Relaxed surfaces of N10Ti5CaAl4 (P3m1)

Miller indices refer to the conventional cell with roughly a = 3.1 Å, c = 25.3 Å. A slab's termination, or an adsorbate's site, needn't be the most stable one. Unless it was free, the lattice is the bulk crystal's, which may come from another functional.

A (0001) slab (8 Al, 2 Ca, 20 N and 10 Ti atoms), relaxed in r2SCAN with the first 28 atoms held:
40
Lattice="3.059 0 0 0 5.2983 0 0 0 40.3321" pbc="T T F"
N 0 1.766 11.939
N 1.529 4.415 11.939
Al 0 0 12.578
Al 1.529 2.649 12.578
N 0 0 14.454
N 1.529 2.649 14.454
Al 0 1.766 15.096
Al 1.529 4.415 15.096
N 0 1.766 16.973
N 1.529 4.415 16.973
Al 0 0 17.614
Al 1.529 2.649 17.614
N 0 0 19.483
N 1.529 2.649 19.483
Ti 0 1.766 20.474
Ti 1.529 4.415 20.474
N 1.529 0.883 21.741
N 0 3.532 21.741
Ti 0 0 22.962
Ti 1.529 2.649 22.962
N 0 1.766 24.156
N 1.529 4.415 24.156
Ti 1.529 0.883 25.339
Ti 0 3.532 25.339
N 0 0 26.554
N 1.529 2.649 26.554
Ti 0 1.766 27.771
Ti 1.529 4.415 27.771
Ca 1.529 0.978 7.79
N 0 0.051 9.319
N 1.529 2.613 9.42
Al 1.529 4.377 9.998
Al 0 1.813 10.103
N 1.529 0.874 28.987
N 0 3.551 28.951
Ti 1.529 2.626 30.198
Ti 0 0.065 30.314
N 0 1.817 31.211
N 1.529 4.378 31.333
Ca 0 3.484 32.784

A (0001) slab (4 Al, 1 Ca, 10 N and 5 Ti atoms), relaxed in r2SCAN with the first 12 atoms held:
20
Lattice="3.059 0 0 -1.5295 2.6491 0 0 0 38.4636" pbc="T T F"
N 0 1.766 12.183
Ti 1.529 0.883 13.366
N 0 0 14.581
Ti 0 1.766 15.798
N 1.529 0.883 16.986
Ti 0 0 18.199
N 0 1.766 19.353
Ca 1.529 0.883 20.849
N 0 0 22.696
Al 0 1.766 23.404
N 0 1.766 25.278
Al 0 0 25.917
N 0 0 7.597
Ti 0 1.766 8.305
N 1.529 0.883 9.85
Ti 0 0 10.949
N 0 0 27.802
Al 0 1.766 28.432
N 0 1.766 30.328
Al 0 0 31.002

A (01-13) slab (20 Al, 5 Ca, 50 N and 25 Ti atoms), relaxed in r2SCAN with the first 47 atoms held:
100
Lattice="3.059 0 0 -1.5295 26.5304 0 0 0 29.351" pbc="T T F"
Al 0 17.806 11.731
N 0 11.155 11.968
Ti 0 4.904 12.08
N 0 22.523 12.101
N 1.529 25.191 12.189
Ti 1.529 12.576 12.448
N 1.529 6.307 12.565
Al 0 20.733 12.663
Al 1.529 23.401 12.751
N 0 13.941 12.945
N 0 1.584 13.122
Ti 0 7.701 13.053
Ca 1.529 15.633 13.339
N 1.529 9.124 13.532
N 0 17.66 13.628
Ti 1.529 2.794 13.668
N 1.529 20.388 13.697
Al 1.529 26.332 13.682
Ti 0 10.55 14.009
N 0 4.268 14.131
Al 1.529 18.6 14.259
N 1.529 11.948 14.496
Ti 1.529 5.697 14.607
N 1.529 23.317 14.629
N 0 25.985 14.717
Ti 0 13.369 14.975
N 0 7.101 15.092
Al 1.529 21.527 15.191
Al 0 24.194 15.279
N 1.529 14.735 15.472
N 1.529 2.378 15.65
Ti 1.529 8.494 15.58
Ca 0 16.427 15.866
N 0 9.917 16.059
Al 1.529 0.595 16.209
Ti 0 3.588 16.195
N 1.529 18.454 16.156
N 0 21.182 16.225
Ti 1.529 11.344 16.537
N 1.529 5.062 16.658
Al 0 19.394 16.786
N 0 12.742 17.023
Ti 0 6.491 17.135
N 0 0.248 17.244
N 0 24.11 17.156
Ti 1.529 14.163 17.503
N 1.529 7.894 17.62
N 1.529 5.097 7.777
N 0 0.178 8.083
Ti 0 6.196 8.193
N 1.529 7.731 8.584
Ti 1.529 1.237 8.731
Al 1.529 25.086 8.8
N 0 2.727 9.166
Ti 0 9.003 9.18
Ti 1.529 4.114 9.434
N 1.529 10.43 9.479
N 1.529 21.757 9.563
N 0 24.444 9.598
N 0 5.554 10.063
Ti 0 11.786 10.098
Al 0 22.586 10.109
Al 1.529 20.156 10.276
N 1.529 13.117 10.378
N 1.529 0.786 10.6
Ti 1.529 6.957 10.609
Ca 0 14.997 10.565
N 0 8.361 11.051
N 0 19.591 11.117
Ti 0 2.08 11.191
N 1.529 16.816 11.192
Al 0 25.561 11.201
Ti 1.529 9.763 11.546
N 1.529 3.495 11.602
Al 0 22.304 17.767
Al 1.529 24.989 17.797
Ti 0 9.4 18.083
N 0 15.55 18.054
N 0 3.193 18.191
Ti 1.529 4.448 18.524
Ca 1.529 17.297 18.5
N 1.529 10.703 18.598
N 0 19.235 18.718
Al 0 1.414 18.832
N 1.529 21.955 18.794
Ti 0 12.164 18.927
N 0 5.856 19.192
Al 1.529 20.152 19.346
Ti 1.529 7.141 19.418
N 1.529 13.512 19.548
N 1.529 1.015 19.754
N 1.529 24.859 19.774
Ti 0 14.945 19.913
Al 0 25.833 20.106
Al 1.529 23.057 20.417
N 1.529 16.225 20.595
N 1.529 19.885 21.328
N 0 22.625 21.319
Ca 0 17.772 21.404
Al 0 20.9 21.651
